Relaxed point defects in Al2GeSe (I-42d)

Each is one defect in a periodic cell, named by the atoms that it adds and removes. Nearby atoms may have rearranged, and its site needn't be the most stable one. Unless it was free, the lattice is the bulk crystal's, which may come from another functional.

One Se vacancy (Al24Ge12Se11, charge +2), relaxed in r2SCAN+rVV10:
47
Lattice="2.8534 -8.5601 -5.7731 2.8534 8.5601 -5.7731 8.5601 -2.8534 5.7731" pbc="T T T"
Ge 5.613 -2.857 -8.718
Al 7.322 -1.729 -7.504
Al 4.041 1.745 -7.496
Al 4.306 -4.232 -7.205
Se 5.721 -5.715 -5.775
Ge 8.565 2.805 -5.788
Ge 8.484 -2.811 -5.723
Ge 2.851 2.854 -5.737
Al 4.197 -7.17 -4.383
Al 12.92 -4.247 -4.403
Al 9.886 -1.372 -4.395
Al 4.203 4.316 -4.355
Al 7.2 -4.303 -4.306
Al 3.967 -1.667 -4.061
Al 7.444 1.656 -4.022
Se 11.352 -2.845 -2.968
Se 5.748 -8.561 -2.947
Ge 2.929 -5.716 -2.923
Ge 8.568 -5.699 -2.878
Ge 2.872 0.075 -2.872
Ge 8.551 5.688 -2.892
Se 5.699 -2.909 -2.804
Ge 8.577 -0.069 -2.835
Se 5.682 2.917 -2.83
Al 9.996 -10.088 -1.489
Al 1.439 -1.338 -1.469
Al 7.164 -7.062 -1.445
Al 4.251 -4.402 -1.371
Al 9.963 -4.346 -1.437
Al 7.123 -1.349 -1.392
Al 4.317 1.333 -1.402
Al 9.979 1.357 -1.419
Al 7.114 4.444 -1.394
Ge 11.429 -5.705 -0.053
Se 8.582 -8.573 -0.028
Se 8.55 -2.871 0.019
Se 2.86 -2.843 -0.01
Ge 5.744 0.021 0.016
Se 8.536 2.874 -0.01
Al 10.093 -7.141 1.423
Al 4.423 -1.429 1.416
Al 10.047 -1.443 1.43
Al 7.028 -4.313 1.459
Al 7.057 1.445 1.462
Se 8.576 -5.73 2.878
Se 8.575 0.002 2.876
Ge 8.568 -2.85 5.717

One Se vacancy (Al24Ge12Se11, charge -2), relaxed in r2SCAN+rVV10:
47
Lattice="2.8534 -8.5601 -5.7731 2.8534 8.5601 -5.7731 8.5601 -2.8534 5.7731" pbc="T T T"
Ge 5.735 -2.877 -8.747
Al 6.64 -1.075 -7.269
Al 4.72 1.057 -7.271
Al 4.3 -4.074 -7.213
Ge 8.306 -2.575 -5.889
Ge 3.072 2.576 -5.87
Ge 2.869 -8.547 -5.771
Se 5.742 -5.617 -5.759
Se 5.704 5.654 -5.768
Ge 3.111 -2.55 -5.689
Ge 8.32 2.547 -5.664
Al 4.209 -7.056 -4.365
Al 12.9 -4.327 -4.389
Al 9.881 -1.388 -4.392
Al 7.267 -4.132 -4.288
Al 4.665 -0.938 -4.333
Al 6.801 0.903 -4.327
Al 4.182 4.154 -4.343
Se 5.692 -8.52 -2.961
Se 11.389 -2.873 -3.007
Ge 2.823 -5.685 -2.916
Ge 8.566 -5.647 -2.852
Ge 2.878 -0.039 -2.861
Ge 8.575 -0.035 -2.862
Se 11.41 2.83 -2.877
Ge 8.517 5.706 -2.879
Se 5.718 -2.864 -2.774
Se 5.688 2.823 -2.84
Al 9.999 -10.08 -1.464
Al 7.071 -7.016 -1.453
Al 4.292 -4.471 -1.417
Al 10.056 -4.338 -1.419
Al 1.443 -1.35 -1.422
Al 7.191 -1.389 -1.38
Al 10.096 1.186 -1.439
Al 4.237 1.363 -1.405
Al 6.964 4.491 -1.445
Se 8.516 2.847 -0.064
Se 8.637 -8.473 -0.042
Ge 5.712 0.005 -0.009
Se 8.495 -2.964 0.099
Al 10.239 -6.964 1.417
Al 4.354 -1.416 1.427
Al 6.849 -4.459 1.484
Al 10.125 -1.469 1.459
Al 7.016 1.452 1.453
Se 8.58 0.031 2.887

One Se vacancy (Al24Ge12Se11, charge +1, atomic moments summing to 0.3 μB), relaxed in r2SCAN+rVV10:
47
Lattice="2.8534 -8.5601 -5.7731 2.8534 8.5601 -5.7731 8.5601 -2.8534 5.7731" pbc="T T T"
Ge 5.651 -2.84 -8.708
Al 7.108 -1.519 -7.291
Al 4.256 1.522 -7.293
Al 4.289 -4.199 -7.232
Se 5.718 -5.693 -5.783
Ge 8.492 -2.79 -5.752
Ge 2.886 2.822 -5.753
Ge 8.555 2.817 -5.802
Al 4.21 -7.15 -4.373
Al 12.914 -4.264 -4.393
Al 9.892 -1.397 -4.352
Al 7.225 -4.278 -4.311
Al 4.196 4.31 -4.344
Al 4.12 -1.501 -4.245
Al 7.348 1.553 -4.15
Se 5.714 -8.561 -2.916
Ge 2.895 -5.734 -2.914
Ge 8.567 -5.707 -2.885
Se 11.382 -2.854 -2.935
Ge 2.875 0.045 -2.876
Se 11.423 2.825 -2.893
Se 5.686 2.901 -2.857
Se 5.702 -2.883 -2.847
Ge 8.556 -0.058 -2.839
Al 10 -10.089 -1.473
Al 7.148 -7.065 -1.459
Al 1.45 -1.352 -1.466
Al 4.261 -4.392 -1.429
Al 9.975 -4.36 -1.449
Al 7.11 -1.357 -1.392
Al 4.296 1.349 -1.414
Al 9.993 1.324 -1.433
Al 7.099 4.443 -1.431
Se 8.578 -8.573 -0.018
Ge 11.423 -5.707 -0.034
Se 2.864 -2.857 -0.012
Se 8.547 -2.875 0.018
Ge 0.022 -0.001 -0.045
Ge 5.71 0.017 0.017
Se 8.537 2.868 -0.031
Al 10.092 -7.147 1.442
Al 4.387 -1.425 1.441
Al 10.066 -1.435 1.443
Al 7.049 1.443 1.444
Al 7.018 -4.318 1.461
Ge 5.704 -2.861 2.878
Se 8.567 0.004 2.871

One Se vacancy (Al24Ge12Se11, charge -1, atomic moments summing to 0.4 μB), loosely relaxed in r2SCAN+rVV10:
47
Lattice="2.8534 -8.5601 -5.7731 2.8534 8.5601 -5.7731 8.5601 -2.8534 5.7731" pbc="T T T"
Ge 5.702 -2.829 -8.732
Al 4.299 -4.086 -7.208
Al 6.755 -1.158 -7.202
Al 4.601 1.179 -7.203
Ge 8.369 -2.636 -5.851
Se 5.747 -5.621 -5.764
Ge 2.992 2.659 -5.828
Se 5.713 5.654 -5.777
Ge 3.062 -2.619 -5.682
Ge 8.363 2.586 -5.685
Al 4.233 -7.084 -4.383
Al 12.903 -4.292 -4.41
Al 9.895 -1.388 -4.375
Al 4.606 -1.011 -4.39
Al 6.842 0.985 -4.383
Al 7.265 -4.161 -4.276
Al 4.176 4.211 -4.333
Se 11.404 -2.86 -2.969
Se 5.692 -8.529 -2.935
Ge 2.858 -5.725 -2.916
Ge 8.532 -0.055 -2.872
Ge 2.896 -0.016 -2.868
Se 5.677 2.831 -2.87
Se 11.41 2.814 -2.879
Ge 8.531 5.708 -2.889
Ge 8.576 -5.659 -2.85
Se 5.708 -2.862 -2.801
Al 10.011 -10.08 -1.476
Al 7.093 -7.023 -1.453
Al 1.465 -1.378 -1.45
Al 10.026 1.225 -1.453
Al 6.998 4.47 -1.466
Al 4.296 -4.464 -1.423
Al 10.046 -4.349 -1.412
Al 7.163 -1.4 -1.374
Al 4.255 1.372 -1.405
Se 8.512 2.86 -0.058
Se 8.635 -8.5 -0.034
Ge 0.044 0.012 -0.036
Ge 5.708 0.009 -0.002
Se 8.502 -2.952 0.09
Al 10.198 -7.03 1.434
Al 4.355 -1.418 1.431
Al 6.88 -4.44 1.483
Al 10.099 -1.466 1.465
Al 7.022 1.45 1.453
Se 8.587 0.039 2.885

One Ge vacancy (Al24Ge11Se12, charge -4), loosely relaxed in r2SCAN+rVV10:
47
Lattice="2.8534 -8.5601 -5.7731 2.8534 8.5601 -5.7731 8.5601 -2.8534 5.7731" pbc="T T T"
Ge 5.705 -2.697 -8.807
Se 8.606 -0.017 -8.613
Al 4.274 -4.075 -7.369
Al 7.188 -1.542 -7.257
Al 4.248 1.528 -7.288
Se 5.639 -5.633 -5.874
Ge 8.56 -2.887 -5.757
Se 5.669 -0.03 -5.77
Ge 2.888 2.89 -5.797
Se 11.408 -0.099 -5.746
Al 3.658 -7.43 -4.869
Al 13.566 -3.933 -4.837
Al 7.187 -4.338 -4.366
Al 4.228 4.362 -4.364
Al 9.884 -1.453 -4.284
Al 4.076 -1.425 -4.289
Al 7.209 1.415 -4.346
Ge 2.896 -5.836 -3.031
Ge 8.547 -5.723 -2.876
Se 5.675 -2.861 -2.89
Se 11.364 -2.854 -2.851
Ge 8.515 -0.02 -2.878
Se 11.412 2.808 -2.927
Se 5.704 2.855 -2.89
Ge 2.733 -0.02 -2.792
Al 4.224 -4.446 -1.487
Al 9.98 1.35 -1.482
Al 7.169 -7.142 -1.409
Al 9.95 -4.314 -1.439
Al 7.077 -1.304 -1.403
Al 4.211 1.363 -1.436
Al 7.191 4.36 -1.427
Al 10.364 -10.66 -0.961
Al 1.17 -0.78 -0.945
Ge 5.711 -5.728 -0.032
Ge 11.369 -5.724 -0.024
Se 2.957 -2.831 0.033
Se 8.519 -2.824 0.037
Ge 5.661 0.049 0.043
Se 8.623 2.874 -0.029
Al 10.018 -7.195 1.436
Al 7.113 1.481 1.411
Al 7.012 -4.352 1.508
Al 10.103 -1.341 1.487
Al 4.46 -1.442 1.589
Se 8.56 0.062 2.835
Ge 5.868 -2.841 3.032

One Ge vacancy (Al24Ge11Se12, charge +2), loosely relaxed in r2SCAN+rVV10:
47
Lattice="2.8534 -8.5601 -5.7731 2.8534 8.5601 -5.7731 8.5601 -2.8534 5.7731" pbc="T T T"
Ge 5.793 -2.825 -8.715
Ge 5.638 2.774 -8.699
Al 4.256 -4.089 -7.254
Al 7.123 -1.477 -7.204
Al 4.244 1.461 -7.201
Se 5.64 -5.701 -5.825
Ge 8.525 -2.864 -5.804
Se 11.402 0 -5.751
Ge 2.857 2.836 -5.762
Ge 8.572 2.827 -5.754
Se 5.655 -0.022 -5.731
Al 4.125 -7.175 -4.441
Al 13 -4.283 -4.399
Al 7.177 -4.267 -4.343
Al 9.866 -1.459 -4.345
Al 7.226 1.382 -4.335
Al 4.239 4.241 -4.349
Al 4.105 -1.441 -4.24
Se 5.668 -8.576 -2.982
Se 11.459 -2.876 -2.982
Ge 8.545 -5.674 -2.924
Se 5.688 -2.856 -2.879
Ge 8.575 -0.023 -2.898
Se 5.731 2.834 -2.899
Ge 8.609 5.648 -2.861
Ge 2.787 0.058 -2.786
Se 11.445 2.892 -2.772
Al 9.924 -10.003 -1.456
Al 7.119 -7.024 -1.514
Al 4.316 -4.449 -1.513
Al 9.97 -4.371 -1.467
Al 10 1.297 -1.453
Al 7.156 -1.338 -1.44
Al 4.302 1.369 -1.422
Al 7.114 4.359 -1.442
Al 1.421 -1.284 -1.284
Ge 11.391 -5.664 0.002
Se 2.898 -2.865 0.025
Se 8.578 -2.849 0.002
Ge 5.758 0.035 -0.017
Se 8.618 2.886 -0.049
Al 7.098 -4.306 1.438
Al 7.052 1.47 1.447
Al 10.086 -7.1 1.452
Al 4.466 -1.394 1.452
Al 10.068 -1.413 1.461
Se 8.57 0.017 2.935

One Ge vacancy (Al24Ge11Se12, charge -2), loosely relaxed in r2SCAN+rVV10:
47
Lattice="2.8534 -8.5601 -5.7731 2.8534 8.5601 -5.7731 8.5601 -2.8534 5.7731" pbc="T T T"
Ge 5.775 -2.867 -8.72
Al 4.302 1.469 -7.264
Al 4.297 -4.092 -7.238
Al 7.144 -1.524 -7.214
Se 5.751 -5.583 -5.784
Ge 8.599 -2.861 -5.8
Ge 2.88 2.813 -5.8
Ge 8.566 2.779 -5.8
Se 5.714 5.666 -5.772
Se 5.611 -0.072 -5.688
Al 13.354 -4.354 -4.731
Al 4.254 -7.207 -4.462
Al 9.985 -1.495 -4.354
Al 7.253 1.326 -4.354
Al 4.284 4.235 -4.365
Al 7.225 -4.207 -4.317
Al 3.917 -1.415 -4.08
Ge 2.888 -5.791 -2.97
Se 11.577 -2.934 -3.04
Se 5.771 -8.584 -2.875
Ge 8.559 -5.666 -2.904
Ge 8.59 -0.113 -2.914
Se 5.74 2.766 -2.899
Se 11.404 2.768 -2.937
Se 5.642 -2.847 -2.847
Ge 2.463 -0.011 -2.562
Al 7.185 -7.084 -1.457
Al 10.04 -4.344 -1.497
Al 10.027 1.275 -1.536
Al 7.167 4.355 -1.489
Al 4.226 -4.442 -1.418
Al 7.123 -1.344 -1.422
Al 4.193 1.328 -1.446
Al 0.679 -0.139 -0.6
Se 8.636 -8.644 -0.06
Se 8.61 2.829 -0.091
Ge 11.392 -5.684 0.029
Se 8.564 -2.868 -0.01
Ge 5.673 0.016 -0.014
Al 10.038 -7.171 1.438
Al 4.382 -1.514 1.405
Al 7.025 1.503 1.366
Al 7.053 -4.394 1.455
Al 10.089 -1.398 1.482
Se 8.552 0.141 2.799
Ge 5.762 -2.876 2.859
Al 7.332 -1.585 4.238

One Ge vacancy (Al24Ge11Se12, charge -3, atomic moments summing to 0.3 μB), loosely relaxed in r2SCAN+rVV10:
47
Lattice="2.8534 -8.5601 -5.7731 2.8534 8.5601 -5.7731 8.5601 -2.8534 5.7731" pbc="T T T"
Ge 5.709 -2.637 -8.834
Al 4.264 -4.018 -7.385
Al 7.178 -1.511 -7.254
Al 4.243 1.505 -7.284
Se 5.633 -5.603 -5.892
Ge 8.55 -2.881 -5.776
Ge 2.893 2.878 -5.785
Se 11.405 -0.105 -5.749
Se 5.643 -0.029 -5.746
Al 13.478 -4.042 -4.973
Al 3.795 -7.386 -4.891
Al 7.177 -4.315 -4.368
Al 4.222 4.369 -4.364
Al 9.865 -1.463 -4.282
Al 4.037 -1.429 -4.263
Al 7.197 1.413 -4.345
Ge 2.899 -5.879 -3.043
Se 5.753 -8.576 -2.873
Ge 8.536 -5.703 -2.88
Se 5.661 -2.862 -2.89
Se 11.363 -2.857 -2.869
Ge 8.502 -0.023 -2.881
Se 11.433 2.781 -2.915
Se 5.698 2.867 -2.895
Ge 2.69 -0.012 -2.755
Al 4.248 -4.477 -1.508
Al 9.989 1.319 -1.49
Al 7.161 -7.13 -1.43
Al 9.941 -4.302 -1.444
Al 7.078 -1.312 -1.402
Al 4.211 1.373 -1.432
Al 7.192 4.366 -1.429
Al 10.267 -10.549 -0.886
Al 1.265 -0.912 -0.866
Ge 5.718 -5.736 -0.019
Ge 11.352 -5.711 -0.027
Se 2.979 -2.836 0.046
Se 8.521 -2.821 0.041
Ge 5.676 0.063 0.034
Se 8.629 2.862 -0.034
Al 10.037 -7.209 1.43
Al 7.103 1.481 1.437
Al 7.042 -4.363 1.512
Al 10.087 -1.339 1.496
Al 4.505 -1.434 1.588
Se 8.562 0.067 2.875
Ge 5.906 -2.845 3.044

One Ge vacancy (Al24Ge11Se12, charge +1, atomic moments summing to 0.4 μB), relaxed in r2SCAN+rVV10:
47
Lattice="2.8534 -8.5601 -5.7731 2.8534 8.5601 -5.7731 8.5601 -2.8534 5.7731" pbc="T T T"
Ge 5.794 -2.845 -8.713
Ge 5.7 2.747 -8.746
Al 4.303 -4.056 -7.201
Al 7.131 -1.501 -7.196
Al 4.275 1.455 -7.247
Se 5.689 -5.653 -5.791
Ge 8.558 -2.863 -5.794
Se 11.382 0.042 -5.754
Ge 2.881 2.809 -5.766
Se 5.64 -0.037 -5.705
Ge 8.527 2.865 -5.75
Se 5.689 5.727 -5.741
Al 13.331 -4.345 -4.709
Al 4.188 -7.269 -4.477
Al 7.191 -4.231 -4.326
Al 9.936 -1.526 -4.317
Al 7.25 1.344 -4.34
Al 4.261 4.213 -4.321
Al 4.022 -1.404 -4.153
Se 11.603 -2.931 -3.081
Se 5.727 -8.575 -2.901
Ge 8.559 -5.648 -2.911
Se 5.668 -2.836 -2.859
Ge 8.597 -0.082 -2.906
Se 5.738 2.774 -2.878
Ge 8.599 5.598 -2.893
Se 11.435 2.852 -2.808
Ge 2.607 -0.009 -2.625
Al 9.679 -9.736 -1.738
Al 7.102 -6.973 -1.49
Al 4.258 -4.419 -1.501
Al 10.051 -4.337 -1.52
Al 10.011 1.263 -1.478
Al 7.148 -1.34 -1.425
Al 4.239 1.34 -1.404
Al 7.115 4.323 -1.426
Al 1.095 -1.147 -0.934
Se 8.632 2.849 -0.067
Ge 11.394 -5.642 0.02
Se 8.595 -2.854 -0.007
Ge 5.73 0.022 0
Al 7.143 -4.34 1.423
Al 4.423 -1.431 1.445
Al 7.04 1.518 1.398
Al 10.099 -7.091 1.478
Al 10.093 -1.439 1.487
Se 8.577 0.1 2.894

One Ge vacancy (Al24Ge11Se12, charge -1, atomic moments summing to 0.4 μB), loosely relaxed in r2SCAN+rVV10:
47
Lattice="2.8534 -8.5601 -5.7731 2.8534 8.5601 -5.7731 8.5601 -2.8534 5.7731" pbc="T T T"
Ge 5.774 -2.811 -8.767
Al 4.283 -4.063 -7.266
Al 4.31 1.473 -7.26
Al 7.128 -1.506 -7.206
Se 5.743 -5.568 -5.807
Ge 8.579 -2.865 -5.811
Ge 2.876 2.82 -5.809
Ge 8.563 2.783 -5.798
Se 5.603 -0.065 -5.684
Al 13.19 -4.288 -4.707
Al 4.33 -7.22 -4.433
Al 9.953 -1.481 -4.371
Al 7.242 1.335 -4.355
Al 4.272 4.261 -4.395
Al 7.22 -4.207 -4.318
Al 3.927 -1.431 -4.094
Se 11.553 -2.918 -3.051
Ge 2.909 -5.807 -2.973
Se 5.799 -8.598 -2.85
Ge 8.557 -5.662 -2.903
Se 5.651 -2.842 -2.85
Ge 8.58 -0.1 -2.917
Se 5.713 2.783 -2.919
Se 11.438 2.781 -2.918
Ge 2.496 0.009 -2.59
Al 10.036 1.278 -1.553
Al 7.198 -7.079 -1.45
Al 10.022 -4.341 -1.49
Al 7.131 4.333 -1.49
Al 4.238 -4.425 -1.434
Al 7.129 -1.341 -1.422
Al 4.204 1.35 -1.436
Al 0.836 -0.246 -0.578
Se 8.594 2.818 -0.098
Se 8.653 -8.664 -0.047
Ge 11.383 -5.681 0.019
Se 8.564 -2.863 -0.002
Se 2.851 -2.839 -0.006
Ge 5.687 0.026 -0.015
Al 10.063 -7.178 1.445
Al 7.083 -4.417 1.448
Al 4.408 -1.495 1.411
Al 7.029 1.48 1.406
Al 10.084 -1.393 1.471
Ge 5.748 -2.932 2.848
Se 8.551 0.074 2.866
Al 7.259 -1.679 4.274

One Al vacancy (Al23Ge12Se12, charge -3), loosely relaxed in r2SCAN+rVV10:
47
Lattice="2.8534 -8.5601 -5.7731 2.8534 8.5601 -5.7731 8.5601 -2.8534 5.7731" pbc="T T T"
Ge 5.681 -2.805 -8.69
Se 8.546 -0.013 -8.644
Al 7.181 -1.512 -7.253
Al 4.355 1.643 -7.328
Al 4.327 -4.178 -7.206
Se 5.699 -5.685 -5.822
Ge 8.552 -2.865 -5.763
Se 5.691 -0.005 -5.777
Se 11.405 -0.011 -5.757
Ge 2.875 2.858 -5.802
Ge 3.091 -8.159 -5.417
Al 7.193 -4.336 -4.391
Al 13.058 -4.152 -4.445
Al 7.225 1.422 -4.362
Al 4.179 4.334 -4.351
Al 4.153 -1.429 -4.321
Al 9.897 -1.439 -4.328
Ge 3.054 -6.067 -3.227
Ge 8.527 -5.729 -2.881
Se 5.675 -2.89 -2.907
Se 11.396 -2.861 -2.881
Ge 8.537 -0.013 -2.889
Se 5.697 2.854 -2.904
Se 11.396 2.857 -2.884
Ge 2.807 -0.032 -2.833
Al 4.077 -4.529 -1.593
Al 7.085 -7.122 -1.46
Al 9.977 -4.394 -1.451
Al 7.081 -1.346 -1.455
Al 9.976 1.338 -1.455
Al 4.221 1.383 -1.414
Al 7.136 4.378 -1.445
Al 10.067 -10.211 -1.304
Al 1.28 -1.175 -1.243
Ge 5.65 -5.691 -0.076
Ge 11.39 -5.735 0.012
Se 8.541 -2.855 -0.003
Se 2.865 -2.832 0.008
Ge 5.675 0.003 0.003
Se 8.568 2.861 0.001
Al 7 -4.329 1.428
Al 4.358 -1.398 1.54
Al 10.11 -1.419 1.455
Al 7.04 1.414 1.454
Al 10.165 -7.217 1.564
Ge 5.757 -2.86 2.915
Se 8.563 -0.011 2.886

One Al vacancy (Al23Ge12Se12, charge -2, atomic moments summing to 0.4 μB), loosely relaxed in r2SCAN+rVV10:
47
Lattice="2.8534 -8.5601 -5.7731 2.8534 8.5601 -5.7731 8.5601 -2.8534 5.7731" pbc="T T T"
Ge 5.738 2.49 -8.979
Ge 5.692 -2.818 -8.69
Se 8.545 -0.042 -8.667
Al 7.192 -1.531 -7.259
Al 4.29 1.505 -7.278
Al 4.339 -4.188 -7.208
Se 5.688 -5.699 -5.814
Ge 8.558 -2.872 -5.767
Se 5.689 -0.035 -5.769
Se 11.359 -0.003 -5.775
Ge 2.886 2.859 -5.8
Ge 2.992 -8.118 -5.376
Al 7.2 -4.349 -4.41
Al 13.001 -4.153 -4.357
Al 7.214 1.421 -4.358
Al 4.194 4.33 -4.359
Al 4.139 -1.444 -4.308
Al 9.865 -1.433 -4.323
Ge 8.518 -5.741 -2.894
Se 5.687 -2.898 -2.921
Se 11.342 -2.886 -2.86
Ge 8.538 0.007 -2.881
Se 5.716 2.877 -2.908
Ge 2.839 0.011 -2.841
Al 4.205 -4.581 -1.646
Al 7.07 -7.133 -1.499
Al 9.999 1.347 -1.457
Al 9.94 -4.423 -1.437
Al 7.094 -1.342 -1.447
Al 4.252 1.413 -1.418
Al 7.159 4.389 -1.442
Al 10.04 -10.121 -1.332
Al 1.4 -1.09 -1.179
Ge 5.686 -5.719 -0.055
Ge 11.4 -5.736 -0.002
Se 2.877 -2.859 -0.033
Se 8.548 -2.858 -0.002
Ge 5.687 0.015 -0.006
Se 8.595 2.877 0.002
Al 7.033 -4.325 1.442
Al 10.106 -1.411 1.45
Al 7.05 1.425 1.445
Al 10.095 -7.197 1.469
Al 4.382 -1.407 1.514
Se 8.594 -5.666 2.947
Ge 5.778 -2.858 2.911
Se 8.572 0.007 2.883

One interstitial Se atom (Al24Ge12Se13, charge -2), relaxed in r2SCAN+rVV10:
49
Lattice="2.8534 -8.5601 -5.7731 2.8534 8.5601 -5.7731 8.5601 -2.8534 5.7731" pbc="T T T"
Ge 5.699 -2.93 -8.73
Se 8.567 -0.047 -8.693
Al 4.541 1.464 -7.509
Al 7.112 -1.566 -7.261
Al 4.419 -4.052 -6.999
Ge 3.196 2.685 -6.024
Ge 8.499 -2.872 -5.779
Se 5.829 0.052 -5.825
Ge 2.868 8.395 -5.804
Se 5.815 -5.7 -5.718
Se 11.158 -0.137 -5.686
Ge 3.063 -2.526 -5.648
Al 4.247 -7.227 -4.472
Al 12.879 -4.365 -4.382
Al 4.186 4.207 -4.435
Al 7.252 -4.289 -4.251
Al 7.312 1.464 -4.322
Al 9.74 -1.465 -4.236
Al 4.264 -1.127 -4.184
Ge 2.978 -5.672 -3.174
Se 11.435 -2.871 -2.971
Ge 8.608 -5.752 -2.855
Se 5.705 -2.807 -2.89
Se 5.733 2.894 -2.931
Ge 8.519 0.011 -2.785
Ge 2.727 0.146 -2.812
Al 1.332 -1.458 -1.604
Al 7.115 4.553 -1.566
Se 10.916 -8.058 -1.469
Al 4.269 -4.407 -1.539
Al 10.094 -4.417 -1.467
Al 4.261 1.426 -1.51
Al 7.121 -7.091 -1.448
Al 7.092 -1.34 -1.398
Al 9.901 -10.187 -1.294
Al 9.807 1.082 -1.014
Se 8.423 3.065 -0.171
Ge 5.718 -5.675 -0.055
Se 8.566 -2.953 -0.115
Se 2.843 -2.886 -0.1
Ge 5.587 0.021 -0.095
Al 10.272 -7.265 0.928
Al 10.266 -1.586 1.084
Se 9.092 0.449 1.334
Al 6.955 1.465 1.285
Al 4.351 -1.421 1.35
Al 7.113 -4.36 1.46
Se 8.577 -5.829 2.763
Ge 5.77 -2.787 2.757

One interstitial Se atom (Al24Ge12Se13, charge -1, atomic moments summing to 0.5 μB), loosely relaxed in r2SCAN+rVV10:
49
Lattice="2.8534 -8.5601 -5.7731 2.8534 8.5601 -5.7731 8.5601 -2.8534 5.7731" pbc="T T T"
Ge 5.649 -2.937 -8.712
Se 8.543 -0.004 -8.664
Al 4.476 1.307 -7.475
Al 7.099 -1.57 -7.287
Al 4.286 -4.137 -7.081
Ge 3.237 2.83 -6.11
Se 5.745 -5.684 -5.754
Ge 8.508 -2.842 -5.805
Se 5.757 -0.031 -5.8
Ge 2.867 8.497 -5.755
Ge 2.92 -2.713 -5.659
Se 11.271 -0.04 -5.661
Al 4.223 -7.153 -4.392
Al 12.893 -4.355 -4.404
Al 4.205 4.247 -4.387
Al 7.214 -4.247 -4.308
Al 9.785 -1.437 -4.297
Al 7.272 1.424 -4.332
Al 4.209 -1.31 -4.212
Ge 2.913 -5.666 -3.011
Ge 8.553 -5.741 -2.974
Se 11.394 -2.927 -2.967
Se 5.699 -2.84 -2.872
Se 11.38 2.84 -2.899
Se 5.736 2.884 -2.925
Ge 8.517 -0.023 -2.835
Ge 2.858 0.11 -2.818
Se 10.868 -8.113 -2.042
Al 7.151 -7.043 -1.452
Al 10.002 -4.5 -1.492
Al 1.387 -1.334 -1.514
Al 7.114 4.512 -1.533
Al 4.272 -4.383 -1.446
Al 7.116 -1.341 -1.383
Al 4.327 1.425 -1.441
Al 9.919 -10.128 -1.304
Al 9.888 1.228 -1.28
Se 8.454 3.034 -0.154
Se 8.577 -2.984 -0.113
Ge 5.72 -5.697 -0.014
Se 2.861 -2.822 -0.037
Ge 5.682 0.037 -0.008
Al 10.413 -1.721 1.015
Se 9.361 0.354 1.034
Al 10.05 -7.106 1.378
Al 4.366 -1.372 1.409
Al 7.052 -4.283 1.454
Al 7.122 1.343 1.467
Ge 5.738 -2.772 2.823

One interstitial Ge atom (Al24Ge13Se12, charge +2), relaxed in r2SCAN+rVV10:
49
Lattice="2.8534 -8.5601 -5.7731 2.8534 8.5601 -5.7731 8.5601 -2.8534 5.7731" pbc="T T T"
Ge 5.71 2.82 -8.651
Ge 5.723 -2.819 -8.607
Al 4.324 -4.166 -7.174
Al 7.156 -1.48 -7.19
Al 4.293 1.493 -7.223
Ge 2.888 -8.562 -5.751
Se 5.72 -5.721 -5.764
Ge 2.898 2.915 -5.794
Ge 8.556 -2.798 -5.723
Se 5.72 0.029 -5.737
Se 11.427 -0.007 -5.736
Ge 8.587 2.821 -5.736
Al 7.236 -4.301 -4.359
Al 4.174 -1.419 -4.372
Al 4.212 -7.151 -4.299
Al 12.98 -4.262 -4.292
Al 9.95 -1.443 -4.277
Al 7.177 1.489 -4.269
Al 4.189 4.357 -4.288
Se 5.607 -2.958 -2.961
Se 5.741 -8.564 -2.874
Ge 8.503 -5.691 -2.854
Se 11.42 -2.869 -2.857
Ge 2.948 -0.007 -2.856
Ge 8.562 0.021 -2.852
Se 5.705 2.918 -2.847
Al 6.939 -1.492 -1.594
Al 10.184 1.534 -1.583
Al 9.995 -4.403 -1.459
Al 10.01 -10.087 -1.387
Al 7.138 -7.075 -1.407
Al 4.241 -4.448 -1.38
Al 1.498 -1.291 -1.397
Al 4.308 1.398 -1.446
Al 7.138 4.457 -1.412
Ge 8.573 0.007 -0.196
Ge 11.414 -5.707 -0.014
Se 2.884 -2.852 0.028
Se 8.564 -2.867 -0.031
Ge 5.692 -0.023 -0.01
Se 8.585 2.899 -0.009
Al 10.146 -7.162 1.423
Al 7.032 -4.253 1.437
Al 4.394 -1.454 1.498
Al 6.998 1.429 1.549
Al 10.178 -1.404 1.55
Se 8.685 -5.611 2.794
Ge 5.758 -2.845 2.92
Se 8.593 0.009 2.983

One interstitial Ge atom (Al24Ge13Se12, charge +4), loosely relaxed in r2SCAN+rVV10:
49
Lattice="2.8534 -8.5601 -5.7731 2.8534 8.5601 -5.7731 8.5601 -2.8534 5.7731" pbc="T T T"
Ge 5.936 -2.893 -8.508
Al 4.362 1.397 -7.355
Al 4.263 -4.291 -7.119
Al 7.24 -1.268 -7.085
Ge 8.506 -2.89 -5.8
Ge 2.913 2.9 -5.832
Se 5.696 -5.758 -5.747
Se 5.678 0.054 -5.732
Al 12.913 -4.236 -4.404
Al 9.89 -1.411 -4.403
Al 4.466 4.267 -4.371
Al 4.133 -7.097 -4.277
Al 7.162 -4.288 -4.337
Al 4.202 -1.473 -4.325
Al 7.303 1.451 -4.318
Se 5.702 -8.489 -2.893
Ge 8.554 -5.678 -2.931
Ge 2.811 -5.601 -2.859
Se 5.699 -2.866 -2.894
Se 11.402 -2.891 -2.915
Ge 8.576 -0.059 -2.896
Ge 2.866 -0.02 -2.915
Se 5.731 2.798 -2.877
Al 9.951 1.424 -1.586
Al 7.067 4.45 -1.56
Al 9.971 -4.4 -1.47
Al 7.128 -1.363 -1.466
Al 1.436 -1.338 -1.475
Al 7.152 -6.987 -1.45
Al 4.308 -4.355 -1.414
Al 4.256 1.301 -1.441
Al 9.896 -10.152 -1.315
Se 8.56 -2.868 -0.06
Ge 5.713 -0.016 -0.051
Se 8.5 2.919 -0.119
Se 8.547 -8.533 -0.01
Ge 5.732 -5.69 -0.002
Ge 11.416 -5.683 -0.025
Se 2.912 -2.791 -0.022
Ge 0.073 -0.001 0.012
Al 10.046 -7.101 1.408
Al 7.038 -4.25 1.419
Al 10.032 -1.537 1.428
Al 6.964 1.428 1.402
Al 4.378 -1.352 1.455
Ge 10.306 1.477 1.511
Ge 5.727 -2.797 2.846
Se 8.566 -5.657 2.854
Se 8.487 -0.071 2.889
